Relaxed crystal structures

Re17Fe12 (I-43m), relaxed in r2SCAN:
{"group": "I-43m", "cell": {"a": 9.189}, "sites": [["Re", "2a", 0, 0, 0], ["Re", "8c", 0.1775, 0.1775, 0.1775], ["Re", "24g", 0.1393, 0.1393, 0.4534], ["Fe", "24g", 0.0919, 0.0919, 0.7231]]}
